Relaxed point defects in HfTiN2 (R-3m)

Each is one defect in a periodic cell, named by the atoms that it adds and removes. Nearby atoms may have rearranged, and its site needn't be the most stable one. Unless it was free, the lattice is the bulk crystal's, which may come from another functional.

One interstitial He atom (HeHf16N32Ti16), relaxed in r2SCAN with the lattice free:
65
Lattice="-6.2599 -3.6141 -5.0541 0 -7.2283 5.0541 -12.5197 -7.2283 5.0541" pbc="T T T"
N -4.692 -2.713 -3.755
He -6.259 -5.42 -1.928
N -7.911 -6.374 -1.266
N -10.95 -6.328 -1.301
Hf -12.519 -10.829 0.01
Hf -14.073 -8.137 0.01
Hf -10.966 -8.137 0.01
Hf -7.828 -8.143 0.016
Hf -4.691 -8.143 0.016
Hf -3.118 -5.417 0.016
Hf -6.259 -5.42 0.081
N -15.651 -12.645 1.299
N -12.519 -12.645 1.305
N -9.388 -12.645 1.299
N -14.084 -9.938 1.301
N -10.955 -9.938 1.301
N -7.827 -9.942 1.299
N -12.519 -7.228 1.301
N -9.392 -7.229 1.305
N -6.259 -7.23 1.301
N -3.127 -7.229 1.305
N -4.693 -4.516 1.301
N -1.56 -4.517 1.299
Ti -17.057 -11.654 2.498
Ti -14.123 -11.721 2.524
Ti -10.916 -11.721 2.524
Ti -7.982 -11.654 2.498
Ti -15.648 -9.08 2.524
Ti -9.391 -9.08 2.524
Ti -12.519 -9.035 2.508
Ti -6.259 -9.005 2.526
Ti -7.796 -6.307 2.534
Ti -4.723 -6.307 2.534
Ti -6.259 -3.647 2.534
Ti -3.155 -3.628 2.526
N -12.519 -10.839 3.75
N -14.082 -8.132 3.75
N -10.956 -8.132 3.75
N -17.128 -13.602 3.789
N -14.088 -13.556 3.753
N -15.643 -10.838 3.773
N -9.395 -10.838 3.773
N -6.259 -10.742 3.789
N -7.819 -8.133 3.753
N -4.699 -8.133 3.753
N -6.259 -5.42 3.764
N -3.131 -5.415 3.753
Hf -12.519 -12.658 5.036
Hf -14.092 -9.943 5.043
Hf -10.946 -9.943 5.043
Hf -9.382 -7.223 5.036
Hf -3.137 -7.223 5.036
Hf -9.401 -12.646 5.07
Hf -7.833 -9.929 5.07
Hf -4.686 -9.929 5.07
N -12.519 -9.035 6.233
N -10.959 -11.746 6.353
N -7.826 -11.744 6.355
Ti -14.044 -13.531 7.578
Ti -10.994 -13.531 7.578
Ti -12.519 -11.023 7.552
Ti -9.363 -10.857 7.58
N -12.519 -12.655 8.828
N -9.388 -12.643 8.807
Hf -12.519 -14.447 10.097

One interstitial O atom (Hf16N32OTi16), relaxed in r2SCAN with the lattice free:
65
Lattice="-6.278 -3.6246 -5.0622 0 -7.2492 5.0622 -12.556 -7.2492 5.0622" pbc="T T T"
N -9.379 -5.426 -3.74
N -6.312 -5.426 -3.74
Ti -7.846 -4.541 -2.665
Ti -12.554 -7.259 -2.518
N -7.846 -6.68 -1.399
N -5.993 -3.471 -1.399
N -10.968 -6.343 -1.291
O -7.846 -4.541 -0.772
Hf -14.124 -8.165 0.016
Hf -10.986 -8.164 -0.007
Hf -7.846 -8.209 0.027
Hf -9.438 -5.46 0.021
Hf -6.253 -5.46 0.021
Hf -4.669 -2.706 0.027
N -15.679 -12.698 1.289
N -12.568 -12.698 1.289
N -17.236 -9.962 1.286
N -14.124 -9.974 1.301
N -11.012 -9.962 1.286
N -7.846 -10.02 1.322
N -12.557 -7.261 1.301
N -3.134 -7.261 1.301
N -9.42 -7.246 1.289
N -6.271 -7.246 1.289
N -4.716 -4.552 1.289
N -7.846 -4.541 1.539
Ti -15.694 -14.508 2.545
Ti -17.212 -11.761 2.542
Ti -14.124 -11.78 2.533
Ti -11.035 -11.761 2.542
Ti -15.693 -9.071 2.533
Ti -12.554 -9.071 2.533
Ti -9.465 -9.042 2.542
Ti -6.226 -9.042 2.542
Ti -10.993 -6.358 2.533
Ti -7.846 -6.354 2.545
Ti -4.698 -6.358 2.533
Ti -3.137 -3.693 2.542
N -9.698 -10.72 3.663
N -17.279 -13.592 3.771
N -14.124 -13.6 3.777
N -15.672 -10.881 3.759
N -12.575 -10.881 3.759
N -14.124 -8.165 3.762
N -7.846 -8.185 3.771
N -10.997 -8.148 3.759
N -4.694 -8.148 3.759
N -3.145 -5.466 3.759
N -9.417 -5.448 3.777
N -6.274 -5.448 3.777
Hf -17.261 -15.413 5.055
Hf -15.694 -12.698 5.055
Hf -12.553 -12.698 5.055
Hf -14.124 -9.995 5.052
Hf -11.023 -9.956 5.089
Hf -7.846 -9.951 5.083
Hf -12.539 -7.251 5.052
Hf -9.413 -7.259 5.055
Hf -6.278 -7.259 5.055
Hf -3.152 -7.251 5.052
N -14.124 -11.821 6.348
N -10.976 -11.801 6.351
Ti -14.124 -13.602 7.595
Ti -12.554 -10.942 7.604
N -12.546 -12.715 8.822
